Relaxed point defects in BiGaSe3 (Ama2)

Each is one defect in a periodic cell, named by the atoms that it adds and removes. Nearby atoms may have rearranged, and its site needn't be the most stable one. Unless it was free, the lattice is the bulk crystal's, which may come from another functional.

Ge in place of one Ga atom (Bi10Ga9GeSe30, charge -1), loosely relaxed in r2SCAN+rVV10:
50
Lattice="8.0313 0 -6.4723 4.0156 11.1311 3.2361 4.0156 0 12.9445" pbc="T T T"
Bi 11.011 7.522 -3.192
Ga 7.033 2.604 -2.844
Se 5.05 1.507 -1.829
Se 9.051 1.538 -1.841
Se 7.04 4.783 -1.838
Bi 9.012 3.638 0.033
Bi 5.027 3.674 -0.026
Ga 9.052 8.571 0.326
Se 7.006 2.016 1.346
Se 5.025 6.412 1.343
Se 9 6.386 1.331
Se 3.035 2.014 1.35
Se 7.093 9.645 1.395
Se 11.042 9.618 1.385
Bi 7.041 7.5 3.242
Bi 11.038 7.509 3.283
Ga 3.023 2.625 3.635
Ga 7.033 2.6 3.639
Ga 11.045 2.582 3.637
Se 5.005 9.129 4.524
Se 9.002 9.126 4.522
Se 5.021 1.539 4.65
Se 9.044 1.522 4.658
Se 3.033 4.785 4.705
Se 7.028 4.781 4.671
Se 11.045 4.768 4.657
Se 12.909 8.993 4.743
Bi 9.043 3.644 6.53
Bi 5.022 3.599 6.552
Ga 4.988 8.552 6.824
Ga 9.006 8.618 6.851
Se 7.048 1.93 7.789
Se 2.997 1.986 7.82
Se 11.058 2 7.812
Se 6.944 9.681 7.808
Se 10.912 9.668 7.805
Se 5.019 6.389 7.876
Se 8.965 6.423 7.869
Se 12.983 6.246 7.983
Bi 10.976 7.724 9.622
Bi 6.981 7.66 9.753
Ga 7.013 2.51 10.082
Se 7.019 4.711 11.023
Se 13.079 9.219 10.99
Se 9.023 9.31 11.026
Se 5.003 1.457 11.1
Ge 6.232 7.513 12.764
Bi 5.046 3.598 12.991
Ga 9.133 8.63 13.297
Se 7.015 9.478 14.214

Ge in place of one Ga atom (Bi20Ga19GeSe60, charge +1), relaxed in r2SCAN+rVV10:
100
Lattice="-8.0313 0 12.9445 -4.0156 11.1311 -9.7084 -4.0156 -11.1311 -9.7084" pbc="T T T"
Ga -7.021 -2.551 -15.799
Se -9.034 -1.499 -14.781
Se -7.026 1.535 -14.792
Bi -7.025 3.618 -12.9
Se -11.053 -1.968 -11.627
Se -7.011 -1.972 -11.628
Se -9.026 1.972 -11.625
Se -5.02 1.984 -11.625
Se -5.015 -6.383 -11.537
Se -7.026 6.377 -11.519
Bi -7.032 -7.521 -9.675
Bi -5.006 7.519 -9.664
Ga -7.045 -2.588 -9.353
Ga -11.048 -2.573 -9.339
Ga -9.024 2.572 -9.336
Ga -5.014 2.593 -9.34
Se -5.025 -9.172 -8.391
Se -6.997 -4.742 -8.297
Se -13.055 -1.507 -8.324
Se -9.028 -1.507 -8.318
Se -4.988 -1.474 -8.316
Se -11.034 1.509 -8.314
Se -7.011 1.515 -8.312
Se -9.028 4.746 -8.301
Se -5.021 4.761 -8.292
Bi -9.043 -3.625 -6.446
Bi -5.024 -3.61 -6.394
Bi -11.028 3.599 -6.437
Bi -7.021 3.604 -6.427
Bi -3.011 3.61 -6.424
Ga -5.017 -8.534 -6.113
Ga -7.017 8.562 -6.106
Se -11.031 -1.977 -5.155
Se -13.041 1.95 -5.158
Se -9.03 1.958 -5.153
Se -7.021 -9.602 -5.081
Se -9.042 -6.377 -5.065
Se -5.021 -6.353 -5.077
Se -15.047 -1.966 -5.144
Se -7.013 -1.987 -5.145
Se -3 -1.986 -5.132
Se -5.014 1.962 -5.148
Se -11.059 6.386 -5.07
Se -7.011 6.384 -5.074
Se -2.994 6.396 -5.048
Bi -11.049 -7.519 -3.204
Bi -7.033 -7.529 -3.194
Bi -9.02 7.504 -3.22
Bi -5.028 7.536 -3.188
Ga -11.043 -2.581 -2.87
Ga -13.047 2.584 -2.877
Ga -9.03 2.579 -2.871
Ga -5.024 2.576 -2.863
Ga -7.017 -2.554 -2.841
Ga -3.003 -2.577 -2.843
Se -9.03 -9.163 -1.921
Se -13.059 4.771 -1.851
Se -11.04 -4.76 -1.831
Se -7.031 -4.741 -1.809
Se -13.033 -1.507 -1.827
Se -9.045 -1.51 -1.834
Se -5.011 -1.503 -1.824
Se -0.995 -1.51 -1.839
Se -11.045 1.525 -1.846
Se -7.029 1.513 -1.837
Se -3.013 1.514 -1.836
Se -9.033 4.756 -1.839
Se -5.022 4.754 -1.833
Bi -13.07 -3.652 0.017
Bi -9.003 -3.655 0.014
Bi -11.035 3.62 0.035
Bi -7.024 3.614 0.034
Bi -4.997 -3.604 0.058
Ga -9.017 -8.548 0.362
Ga -11.043 8.548 0.374
Se -7.037 -1.971 1.312
Se -2.999 -1.959 1.32
Se -9.045 1.982 1.32
Se -5.023 1.968 1.318
Se -11.037 -9.61 1.392
Se -9.034 -6.383 1.408
Se -11.037 -1.946 1.374
Se -11.039 6.376 1.411
Se -7.021 6.383 1.405
Bi -11.037 -7.566 3.269
Bi -9.031 7.525 3.275
Ga -7.006 -2.589 3.584
Ge -11.04 -2.516 3.63
Ga -9.035 2.595 3.606
Ga -5.024 2.584 3.601
Se -11.042 -4.694 4.551
Se -9.064 -1.477 4.628
Se -5.026 -1.508 4.621
Se -11.039 1.533 4.634
Se -7.033 1.515 4.623
Se -9.036 4.765 4.649
Bi -9.02 -3.622 6.541
Se -7.031 -1.996 7.783
Se -9.035 1.961 7.791
Ga -9.047 2.58 10.071

Ge in place of one Ga atom (Bi10Ga9GeSe30, charge +1), relaxed in HSE06:
50
Lattice="8.0313 0 -6.4723 4.0156 11.1311 3.2361 4.0156 0 12.9445" pbc="T T T"
Bi 11.069 7.496 -3.199
Ga 7.027 2.615 -2.881
Se 5.035 1.543 -1.851
Se 9.046 1.556 -1.854
Se 9.055 9.113 -1.922
Se 7.026 4.778 -1.826
Bi 5.015 3.592 0.014
Bi 9.037 3.592 0.025
Ga 9.042 8.559 0.375
Se 3.026 1.97 1.313
Se 7.028 1.999 1.314
Se 5.011 6.389 1.403
Se 9.052 6.396 1.42
Se 7.022 9.608 1.39
Se 11.059 9.6 1.413
Bi 7.027 7.509 3.245
Bi 11.015 7.462 3.227
Ga 3.016 2.613 3.59
Ga 7.025 2.621 3.597
Ga 11.03 2.615 3.599
Se 5.001 9.111 4.53
Se 9.039 9.117 4.532
Se 5.029 1.544 4.615
Se 9.036 1.544 4.622
Se 3.014 4.774 4.645
Se 13.061 9.137 4.591
Se 7.024 4.766 4.672
Se 11.043 4.756 4.679
Bi 5.024 3.586 6.494
Bi 9.028 3.581 6.491
Ga 5.008 8.54 6.829
Ga 9.015 8.53 6.81
Ge 13.053 8.582 6.841
Se 3.004 1.989 7.792
Se 7.015 1.975 7.788
Se 11.034 1.966 7.788
Se 13.052 6.439 7.784
Se 11.097 9.622 7.845
Se 15.027 9.611 7.838
Se 5.02 6.379 7.873
Se 9.049 6.395 7.893
Se 7.031 9.587 7.862
Bi 7.054 7.44 9.675
Bi 11.051 7.523 9.765
Ga 7.033 2.597 10.069
Se 9.043 9.108 10.992
Se 5.018 1.528 11.092
Se 7.012 4.747 11.13
Bi 5.017 3.539 12.963
Ga 9.062 8.522 13.281

Ge in place of one Ga atom (Bi10Ga9GeSe30, charge -1), relaxed in HSE06:
50
Lattice="8.0313 0 -6.4723 4.0156 11.1311 3.2361 4.0156 0 12.9445" pbc="T T T"
Bi 11.013 7.523 -3.215
Ga 7.032 2.609 -2.836
Se 5.047 1.518 -1.821
Se 9.054 1.556 -1.828
Se 7.035 4.774 -1.819
Bi 9.009 3.64 0.026
Bi 5.022 3.671 -0.035
Ga 9.05 8.556 0.318
Se 7.003 2.048 1.343
Se 9.003 6.393 1.348
Se 3.025 2.046 1.355
Se 5.026 6.409 1.355
Se 7.09 9.624 1.393
Se 11.038 9.597 1.385
Bi 7.046 7.501 3.225
Bi 11.051 7.513 3.269
Ga 3.019 2.643 3.639
Ga 7.028 2.618 3.636
Ga 11.046 2.59 3.643
Se 5.005 9.098 4.522
Se 9.011 9.095 4.519
Se 9.038 1.549 4.665
Se 5.02 1.558 4.654
Se 3.025 4.785 4.722
Se 7.026 4.776 4.692
Se 11.039 4.759 4.675
Se 12.922 8.971 4.754
Bi 5.016 3.6 6.54
Bi 9.04 3.643 6.52
Ga 4.992 8.542 6.824
Ga 9.009 8.6 6.849
Se 2.997 2.018 7.821
Se 7.046 1.963 7.788
Se 11.054 2.032 7.816
Se 6.95 9.66 7.814
Se 10.913 9.662 7.792
Se 5.025 6.393 7.886
Se 8.968 6.422 7.882
Se 12.985 6.291 7.958
Bi 10.976 7.718 9.601
Bi 6.979 7.653 9.737
Ga 7.013 2.52 10.085
Se 7.018 4.707 11.045
Se 13.079 9.186 10.98
Se 9.018 9.26 11.017
Se 5.005 1.482 11.119
Ge 6.262 7.499 12.745
Bi 5.044 3.608 12.989
Ga 9.129 8.604 13.29
Se 7.007 9.453 14.205

Ge in place of one Ga atom (Bi10Ga9GeSe30, atomic moments summing to 0.7 μB), relaxed in HSE06:
50
Lattice="8.0313 0 -6.4723 4.0156 11.1311 3.2361 4.0156 0 12.9445" pbc="T T T"
Ga 7.024 2.6 -2.861
Se 9.043 9.102 -1.973
Se 5.025 1.541 -1.84
Se 9.043 1.538 -1.842
Se 7.018 4.76 -1.812
Bi 5.021 3.606 0.019
Bi 9.038 3.604 0.02
Ga 9.058 8.52 0.32
Se 3.014 1.978 1.322
Se 7.032 2 1.32
Se 5.051 6.371 1.39
Se 9.059 6.374 1.394
Se 7.091 9.587 1.371
Se 11.046 9.578 1.357
Bi 3.036 7.504 3.202
Bi 7.047 7.511 3.236
Bi 11.038 7.498 3.236
Ga 3.011 2.6 3.603
Ga 7.029 2.6 3.606
Ga 11.051 2.606 3.615
Se 5.025 9.087 4.53
Se 9.033 9.119 4.531
Se 13.055 9.127 4.517
Se 5.025 1.537 4.626
Se 9.046 1.534 4.629
Se 3.014 4.759 4.65
Se 7.031 4.754 4.666
Se 11.047 4.757 4.678
Bi 5.016 3.602 6.491
Bi 9.031 3.597 6.495
Ga 5.004 8.508 6.821
Ga 8.956 8.544 6.822
Ge 13.044 8.676 6.889
Se 3.008 2.002 7.8
Se 7.022 1.998 7.799
Se 11.037 1.981 7.802
Se 13.055 6.401 7.809
Se 5.012 6.357 7.88
Se 9.009 6.381 7.86
Se 6.973 9.588 7.867
Se 10.88 9.644 7.9
Bi 7.026 7.483 9.708
Bi 11.033 7.511 9.685
Ga 7.022 2.605 10.084
Se 9.047 9.091 10.997
Se 5.03 1.533 11.107
Se 7.016 4.756 11.149
Bi 5.021 3.585 12.993
Ga 9.112 8.526 13.29
Se 7.197 9.64 14.357

One Se vacancy (Bi10Ga10Se29, charge +2), loosely relaxed in r2SCAN+rVV10:
49
Lattice="8.0313 0 -6.4723 4.0156 11.1311 3.2361 4.0156 0 12.9445" pbc="T T T"
Bi 11.032 7.533 -3.111
Ga 7.033 2.593 -2.858
Se 5.031 1.515 -1.862
Se 9.058 1.524 -1.856
Se 9.034 9.233 -1.889
Se 7.044 4.781 -1.808
Bi 5.036 3.557 0.036
Bi 9.048 3.554 0.053
Ga 9.025 8.605 0.393
Se 3.017 1.924 1.33
Se 7.037 1.922 1.324
Se 4.915 6.354 1.398
Se 9.064 6.398 1.385
Se 6.997 9.61 1.406
Se 11.044 9.638 1.392
Bi 7.047 7.394 3.196
Bi 11.014 7.513 3.256
Ga 3.027 2.599 3.607
Ga 7.014 2.581 3.599
Ga 11.018 2.64 3.626
Se 13.12 9.279 4.353
Se 4.948 9.031 4.524
Se 8.983 9.117 4.501
Se 5.021 1.488 4.613
Se 9.036 1.51 4.607
Se 7.026 4.745 4.662
Se 3.016 4.783 4.652
Se 11.019 4.787 4.704
Bi 5.018 3.534 6.515
Bi 9.015 3.565 6.512
Bi 13.04 3.547 6.602
Ga 13.073 9.243 6.638
Ga 9.001 8.492 6.767
Ga 4.981 8.522 6.865
Se 3.017 1.928 7.839
Se 7.007 1.921 7.835
Se 11.043 1.923 7.808
Se 7.032 9.58 7.792
Se 11.041 9.58 7.835
Se 4.996 6.337 7.866
Se 9.136 6.357 7.875
Bi 7.035 7.37 9.612
Bi 11.078 7.543 9.849
Ga 7.043 2.627 10.092
Se 9.111 9.041 10.963
Se 5.018 1.592 11.178
Se 7.029 4.784 11.152
Ga 9.085 8.495 13.293
Se 7.077 9.619 14.313

One Se vacancy (Bi10Ga10Se29), relaxed in r2SCAN+rVV10:
49
Lattice="8.0313 0 -6.4723 4.0156 11.1311 3.2361 4.0156 0 12.9445" pbc="T T T"
Bi 11.004 7.515 -3.126
Ga 7.041 2.618 -2.846
Se 9.039 1.498 -1.885
Se 5.043 1.543 -1.814
Se 7.051 4.806 -1.805
Ga 9.007 8.173 -0.224
Bi 5.019 3.626 0.052
Bi 9.046 3.579 0.073
Se 10.949 9.481 1.124
Se 7.112 9.474 1.177
Se 3.026 2.007 1.325
Se 7.019 1.99 1.36
Se 9.009 6.215 1.411
Se 4.85 6.398 1.525
Bi 11.021 7.495 3.118
Bi 7.072 7.518 3.19
Ga 3.003 2.603 3.617
Ga 7.016 2.633 3.637
Ga 11.059 2.612 3.633
Se 5.06 9.147 4.475
Se 13.004 9.131 4.534
Se 5.02 1.529 4.627
Se 9.071 9.086 4.555
Se 9.042 1.571 4.652
Se 3.007 4.783 4.66
Se 7.006 4.802 4.685
Se 11.047 4.794 4.655
Bi 5.018 3.613 6.515
Bi 9.038 3.648 6.525
Ga 5.038 8.554 6.775
Ga 13.019 8.569 6.842
Ga 9.096 8.559 6.875
Se 3.017 1.957 7.832
Se 7.04 1.994 7.821
Se 11.031 2.011 7.81
Se 5.104 6.371 7.816
Se 7.047 9.614 7.825
Se 13.037 6.396 7.908
Se 11.075 9.663 7.914
Se 14.992 9.653 7.904
Se 9.171 6.408 8.004
Bi 11.091 7.5 9.824
Bi 7.006 7.552 9.754
Ga 7.039 2.607 10.107
Se 5.042 1.523 11.115
Se 7.034 4.79 11.137
Se 9.012 9.105 11.06
Bi 5.019 3.634 12.975
Ga 8.975 8.576 13.375

One Se vacancy (Bi10Ga10Se29, charge +1, atomic moments summing to 0.5 μB), relaxed in r2SCAN+rVV10:
49
Lattice="8.0313 0 -6.4723 4.0156 11.1311 3.2361 4.0156 0 12.9445" pbc="T T T"
Bi 11.017 7.475 -3.206
Ga 7.035 2.626 -2.872
Se 9.034 1.492 -1.905
Se 5.04 1.546 -1.836
Se 7.04 4.806 -1.821
Bi 9.047 3.532 0.034
Bi 5.017 3.581 0.049
Ga 9.022 8.227 0.182
Se 7.095 9.512 1.202
Se 10.968 9.505 1.163
Se 3.027 1.961 1.31
Se 7.035 1.96 1.344
Se 8.997 6.17 1.485
Se 4.824 6.415 1.526
Bi 11.054 7.459 3.177
Bi 7.048 7.527 3.254
Ga 3.013 2.594 3.594
Ga 7.022 2.647 3.613
Ga 11.065 2.632 3.616
Se 5.03 9.142 4.472
Se 12.999 9.154 4.513
Se 5.031 1.536 4.61
Se 9.047 1.59 4.64
Se 3.005 4.778 4.625
Se 9.076 9.076 4.55
Se 7.008 4.813 4.677
Se 11.062 4.805 4.669
Bi 5.01 3.607 6.498
Bi 9.038 3.614 6.536
Ga 5.055 8.529 6.765
Ga 13.022 8.59 6.818
Ga 9.093 8.602 6.878
Se 3.016 1.95 7.819
Se 7.029 1.99 7.807
Se 11.032 1.987 7.793
Se 5.107 6.366 7.821
Se 7.034 9.622 7.826
Se 13.033 6.406 7.855
Se 11.081 9.682 7.899
Se 15 9.667 7.889
Se 9.195 6.439 8.02
Bi 11.061 7.482 9.753
Bi 6.997 7.561 9.764
Ga 7.034 2.623 10.09
Se 9.021 9.119 11.04
Se 5.041 1.533 11.096
Se 7.039 4.794 11.142
Bi 5.036 3.613 12.976
Ga 8.953 8.585 13.346

One Se vacancy (Bi10Ga10Se29, charge -2), loosely relaxed in r2SCAN+rVV10:
49
Lattice="8.0313 0 -6.4723 4.0156 11.1311 3.2361 4.0156 0 12.9445" pbc="T T T"
Bi 10.783 7.647 -3.253
Ga 7.05 2.559 -2.852
Se 9.051 1.455 -1.866
Se 7.045 4.76 -1.878
Se 5.041 1.496 -1.837
Bi 9.017 3.618 0.026
Bi 5.052 3.701 -0.01
Ga 8.665 8.079 0.05
Se 10.869 9.395 1.103
Se 3.039 2.039 1.341
Se 5.001 6.392 1.261
Se 7.009 2.027 1.356
Se 7.001 9.564 1.372
Se 8.958 6.124 1.589
Bi 11.018 7.491 3.15
Bi 6.9 7.5 3.241
Ga 2.999 2.599 3.638
Ga 11.045 2.593 3.647
Ga 7.034 2.6 3.652
Se 13.052 9.07 4.479
Se 4.95 9.164 4.516
Se 5.021 1.529 4.65
Se 3.005 4.789 4.649
Se 9.027 9.01 4.551
Se 9.044 1.561 4.665
Se 6.99 4.781 4.687
Se 11.069 4.783 4.659
Bi 4.986 3.64 6.523
Bi 9.033 3.75 6.537
Ga 4.993 8.497 6.786
Ga 12.948 8.515 6.783
Ga 9.142 8.457 6.867
Se 2.997 1.991 7.833
Se 7.046 2.038 7.805
Se 11.041 2.037 7.786
Se 13.028 6.321 7.815
Se 7.059 9.556 7.781
Se 14.97 9.627 7.779
Se 11.069 9.681 7.792
Se 5.146 6.35 7.892
Se 9.193 6.341 7.981
Bi 7.225 7.56 9.731
Ga 7.043 2.563 10.107
Bi 11.674 7.82 10.254
Se 9.136 9.323 11.023
Se 5.037 1.495 11.095
Se 7.033 4.764 11.091
Bi 5.052 3.657 12.976
Ga 8.994 8.615 13.273

One Se vacancy (Bi10Ga10Se29, charge -3, atomic moments summing to 0.6 μB), loosely relaxed in r2SCAN+rVV10:
49
Lattice="8.0313 0 -6.4723 4.0156 11.1311 3.2361 4.0156 0 12.9445" pbc="T T T"
Bi 10.757 7.442 -3.268
Ga 7.053 2.575 -2.879
Se 5.052 1.471 -1.888
Se 9.054 1.461 -1.873
Se 7.061 4.767 -1.914
Bi 5.086 3.711 -0.078
Bi 9.005 3.645 -0.007
Ga 8.881 8.288 0.213
Se 5.035 6.341 1.146
Se 7.006 2.012 1.33
Se 3.038 2.078 1.323
Se 10.955 9.465 1.266
Se 6.942 9.552 1.409
Se 8.968 6.187 1.547
Bi 6.85 7.452 3.207
Bi 11.015 7.468 3.215
Ga 7.034 2.537 3.636
Ga 11.053 2.534 3.635
Ga 3.011 2.574 3.623
Se 4.854 9.043 4.535
Se 8.943 8.961 4.521
Se 13.045 9.04 4.478
Se 5.013 1.483 4.641
Se 9.047 1.516 4.649
Se 6.989 4.731 4.647
Se 11.057 4.748 4.614
Se 3.029 4.746 4.674
Bi 4.997 3.59 6.526
Bi 9.041 3.755 6.512
Ga 4.985 8.436 6.808
Ga 9.131 8.427 6.847
Ga 12.899 8.484 6.796
Se 11.01 9.74 7.616
Se 2.98 1.98 7.809
Se 7.072 1.992 7.776
Se 11.074 2.081 7.756
Se 12.891 6.281 7.789
Se 7.029 9.523 7.766
Se 14.921 9.537 7.846
Se 5.063 6.295 7.901
Se 9.141 6.308 7.946
Bi 7.212 7.578 9.756
Ga 7.027 2.5 10.083
Bi 12.009 8.285 10.601
Se 7.059 4.727 11.022
Se 8.913 9.381 11.034
Se 5.032 1.456 11.08
Bi 5.083 3.74 12.941
Ga 8.932 8.598 13.244

One Se vacancy (Bi10Ga10Se29, charge -1, atomic moments summing to 0.7 μB), relaxed in r2SCAN+rVV10:
49
Lattice="8.0313 0 -6.4723 4.0156 11.1311 3.2361 4.0156 0 12.9445" pbc="T T T"
Bi 10.836 7.585 -3.198
Ga 7.051 2.608 -2.838
Se 9.044 1.484 -1.872
Se 5.049 1.538 -1.819
Se 7.057 4.801 -1.819
Ga 8.859 8.114 -0.071
Bi 5.031 3.676 0.038
Bi 9.041 3.598 0.068
Se 10.924 9.436 1.158
Se 3.044 2.019 1.34
Se 7.037 9.506 1.297
Se 7.013 2.015 1.363
Se 4.887 6.369 1.461
Se 8.963 6.143 1.561
Bi 6.969 7.517 3.245
Bi 11.017 7.48 3.152
Ga 2.999 2.606 3.633
Ga 11.055 2.582 3.634
Ga 7.028 2.615 3.651
Se 4.956 9.149 4.504
Se 13.04 9.112 4.496
Se 5.021 1.526 4.638
Se 9.055 9.06 4.561
Se 9.044 1.559 4.664
Se 3.008 4.791 4.659
Se 6.996 4.786 4.699
Se 11.067 4.767 4.655
Bi 5.006 3.623 6.523
Bi 9.037 3.701 6.526
Ga 5.012 8.528 6.791
Ga 13.017 8.54 6.789
Ga 9.113 8.499 6.869
Se 3.009 1.954 7.827
Se 7.047 2.015 7.814
Se 11.033 2.028 7.811
Se 13.044 6.336 7.808
Se 7.06 9.579 7.804
Se 14.99 9.643 7.829
Se 5.113 6.355 7.856
Se 11.095 9.654 7.858
Se 9.193 6.373 7.991
Bi 7.11 7.53 9.73
Bi 11.374 7.632 9.91
Ga 7.043 2.584 10.108
Se 5.045 1.491 11.102
Se 7.031 4.773 11.118
Se 9.103 9.138 11.053
Bi 5.033 3.614 12.97
Ga 8.989 8.55 13.348

One Se vacancy (Bi10Ga10Se29, charge +2), relaxed in HSE06:
49
Lattice="8.0313 0 -6.4723 4.0156 11.1311 3.2361 4.0156 0 12.9445" pbc="T T T"
Ga 7.021 2.612 -2.918
Se 5.023 1.539 -1.883
Se 9.048 1.546 -1.898
Se 7.004 4.766 -1.863
Bi 4.994 3.524 0
Bi 9.035 3.546 -0.021
Ga 9.021 8.624 0.904
Se 3.019 1.922 1.269
Se 7.053 1.983 1.297
Se 8.983 6.359 1.399
Se 6.965 9.686 1.407
Se 11.091 9.656 1.368
Se 4.891 6.409 1.465
Bi 3.005 7.364 3.118
Bi 11.105 7.395 3.258
Bi 6.994 7.51 3.365
Ga 3.036 2.592 3.542
Ga 7.029 2.668 3.566
Ga 11.044 2.659 3.555
Se 4.955 9.045 4.545
Se 13.009 9.143 4.5
Se 5.053 1.559 4.579
Se 9.045 1.595 4.594
Se 3.021 4.756 4.58
Se 9.063 9.026 4.557
Se 7.038 4.808 4.679
Se 11.052 4.787 4.676
Bi 9.043 3.524 6.535
Bi 5.013 3.602 6.453
Ga 5.058 8.466 6.825
Ga 13.035 8.608 6.802
Ga 9.078 8.608 6.883
Se 13.043 6.39 7.748
Se 11.033 1.931 7.761
Se 3.003 1.995 7.755
Se 7.006 1.973 7.759
Se 5.097 6.348 7.912
Se 7.032 9.596 7.866
Se 15.03 9.636 7.871
Se 11.078 9.652 7.889
Se 9.171 6.423 7.984
Bi 11.054 7.388 9.624
Bi 7.03 7.586 9.803
Ga 7.013 2.618 10.041
Se 5.005 1.547 11.036
Se 9.111 9.098 11.017
Se 7.015 4.748 11.139
Bi 5.041 3.555 12.93
Ga 8.964 8.585 13.304

One Se vacancy (Bi10Ga10Se29, charge +1, atomic moments summing to 0.5 μB), relaxed in HSE06:
49
Lattice="8.0313 0 -6.4723 4.0156 11.1311 3.2361 4.0156 0 12.9445" pbc="T T T"
Bi 11.032 7.468 -3.243
Ga 7.036 2.638 -2.871
Se 9.041 1.524 -1.892
Se 5.036 1.565 -1.834
Se 7.031 4.8 -1.816
Bi 9.043 3.55 0.028
Bi 5.009 3.568 0.04
Ga 9.027 8.245 0.188
Se 7.089 9.491 1.24
Se 10.976 9.49 1.204
Se 3.022 1.98 1.306
Se 7.038 1.993 1.34
Se 9 6.203 1.502
Se 4.831 6.414 1.522
Bi 11.055 7.449 3.164
Bi 7.05 7.534 3.264
Ga 3.016 2.609 3.59
Ga 11.055 2.649 3.608
Ga 7.023 2.656 3.614
Se 5.025 9.113 4.48
Se 9.08 9.052 4.541
Se 12.998 9.129 4.51
Se 5.034 1.556 4.613
Se 3.009 4.775 4.637
Se 9.046 1.601 4.652
Se 7.01 4.8 4.696
Se 11.058 4.793 4.685
Bi 5.015 3.613 6.485
Bi 9.043 3.597 6.533
Ga 5.043 8.514 6.77
Ga 13.026 8.581 6.816
Ga 9.085 8.595 6.868
Se 3.009 1.991 7.808
Se 7.028 2.014 7.8
Se 11.033 2.003 7.795
Se 5.104 6.37 7.841
Se 7.031 9.595 7.834
Se 13.036 6.407 7.854
Se 15.014 9.64 7.88
Se 11.072 9.658 7.888
Se 9.199 6.44 8.015
Bi 11.054 7.467 9.716
Bi 6.995 7.572 9.768
Ga 7.027 2.633 10.085
Se 9.031 9.094 11.03
Se 5.031 1.559 11.097
Se 7.034 4.779 11.161
Bi 5.033 3.611 12.959
Ga 8.968 8.575 13.332

One Se vacancy (Bi10Ga10Se29), relaxed in HSE06:
49
Lattice="8.0313 0 -6.4723 4.0156 11.1311 3.2361 4.0156 0 12.9445" pbc="T T T"
Bi 11.022 7.508 -3.163
Ga 7.046 2.63 -2.843
Se 9.042 1.523 -1.865
Se 5.042 1.569 -1.806
Se 7.044 4.801 -1.793
Ga 9.018 8.159 -0.264
Bi 5.009 3.613 0.053
Bi 9.046 3.595 0.074
Se 10.954 9.455 1.142
Se 7.114 9.442 1.184
Se 3.018 2.025 1.331
Se 7.025 2.02 1.358
Se 9.013 6.238 1.426
Se 4.837 6.404 1.532
Bi 11.021 7.489 3.097
Bi 7.078 7.527 3.179
Ga 3.001 2.618 3.624
Ga 7.019 2.642 3.639
Ga 11.052 2.627 3.638
Se 5.05 9.116 4.466
Se 9.078 9.061 4.54
Se 13.003 9.102 4.528
Se 5.022 1.554 4.637
Se 9.041 1.584 4.671
Se 3.011 4.783 4.676
Se 7.003 4.791 4.702
Se 11.046 4.786 4.68
Bi 5.022 3.621 6.509
Bi 9.039 3.637 6.521
Ga 5.031 8.543 6.767
Ga 13.027 8.554 6.835
Ga 9.093 8.552 6.859
Se 3.01 1.999 7.833
Se 7.037 2.023 7.819
Se 11.034 2.034 7.812
Se 5.106 6.377 7.823
Se 7.046 9.588 7.825
Se 13.042 6.398 7.919
Se 11.076 9.636 7.899
Se 14.997 9.63 7.905
Se 9.182 6.419 8.012
Bi 6.997 7.56 9.748
Bi 11.077 7.489 9.785
Ga 7.033 2.619 10.108
Se 5.036 1.551 11.128
Se 9.012 9.077 11.055
Se 7.03 4.78 11.159
Bi 5.018 3.634 12.969
Ga 8.98 8.571 13.371

One Se vacancy (Bi10Ga10Se29, charge -1, atomic moments summing to 0.7 μB), relaxed in HSE06:
49
Lattice="8.0313 0 -6.4723 4.0156 11.1311 3.2361 4.0156 0 12.9445" pbc="T T T"
Bi 10.844 7.573 -3.231
Ga 7.056 2.624 -2.835
Se 9.048 1.513 -1.854
Se 5.054 1.56 -1.811
Se 7.056 4.802 -1.801
Ga 8.847 8.111 -0.1
Bi 5.026 3.673 0.034
Bi 9.04 3.615 0.066
Se 10.917 9.415 1.163
Se 3.041 2.045 1.345
Se 7.038 9.495 1.309
Se 7.015 2.048 1.361
Se 4.883 6.382 1.468
Se 8.964 6.169 1.565
Bi 11.017 7.483 3.136
Bi 6.967 7.523 3.233
Ga 3 2.621 3.639
Ga 11.047 2.594 3.647
Ga 7.03 2.627 3.652
Se 4.943 9.105 4.502
Se 13.043 9.085 4.482
Se 5.024 1.549 4.647
Se 9.054 9.033 4.55
Se 9.039 1.572 4.683
Se 3.009 4.791 4.675
Se 6.994 4.78 4.715
Se 11.063 4.763 4.677
Bi 5.009 3.626 6.517
Bi 9.036 3.699 6.521
Ga 5.001 8.513 6.791
Ga 13.017 8.537 6.774
Ga 9.11 8.475 6.856
Se 3.003 1.994 7.836
Se 7.046 2.043 7.814
Se 11.031 2.051 7.816
Se 13.039 6.35 7.815
Se 7.06 9.553 7.798
Se 14.994 9.613 7.831
Se 5.117 6.36 7.868
Se 11.092 9.616 7.863
Se 9.199 6.374 7.996
Bi 7.12 7.531 9.706
Bi 11.376 7.62 9.878
Ga 7.044 2.593 10.11
Se 9.13 9.091 11.041
Se 5.044 1.512 11.111
Se 7.027 4.764 11.14
Bi 5.028 3.609 12.964
Ga 9 8.543 13.34

One Se vacancy (Bi10Ga10Se29, charge -2), relaxed in HSE06:
49
Lattice="8.0313 0 -6.4723 4.0156 11.1311 3.2361 4.0156 0 12.9445" pbc="T T T"
Bi 10.776 7.636 -3.298
Ga 7.055 2.575 -2.846
Se 7.044 4.765 -1.855
Se 5.043 1.526 -1.831
Se 9.055 1.484 -1.849
Bi 9.016 3.626 0.025
Bi 5.046 3.707 -0.015
Ga 8.654 8.075 0.037
Se 10.849 9.356 1.1
Se 3.036 2.071 1.346
Se 5.023 6.397 1.264
Se 7.006 2.061 1.354
Se 7.003 9.545 1.376
Se 8.953 6.152 1.582
Bi 11.022 7.495 3.143
Bi 6.891 7.505 3.235
Ga 3.001 2.613 3.644
Ga 7.035 2.606 3.652
Ga 11.043 2.602 3.654
Se 9.022 8.984 4.545
Se 4.939 9.123 4.516
Se 13.057 9.054 4.472
Se 5.024 1.547 4.658
Se 9.043 1.571 4.675
Se 2.999 4.786 4.669
Se 6.99 4.772 4.7
Se 11.062 4.78 4.672
Bi 4.988 3.646 6.516
Bi 9.032 3.747 6.528
Ga 4.988 8.48 6.787
Ga 12.938 8.504 6.774
Ga 9.153 8.444 6.86
Se 2.994 2.025 7.836
Se 7.045 2.064 7.801
Se 11.04 2.071 7.793
Se 13.016 6.325 7.82
Se 7.062 9.536 7.773
Se 11.071 9.644 7.814
Se 14.967 9.61 7.77
Se 5.15 6.357 7.908
Se 9.194 6.343 7.982
Bi 7.228 7.565 9.704
Ga 7.042 2.576 10.104
Bi 11.696 7.801 10.255
Se 9.166 9.27 11.01
Se 5.04 1.515 11.104
Se 7.033 4.76 11.108
Bi 5.053 3.658 12.966
Ga 8.998 8.6 13.265
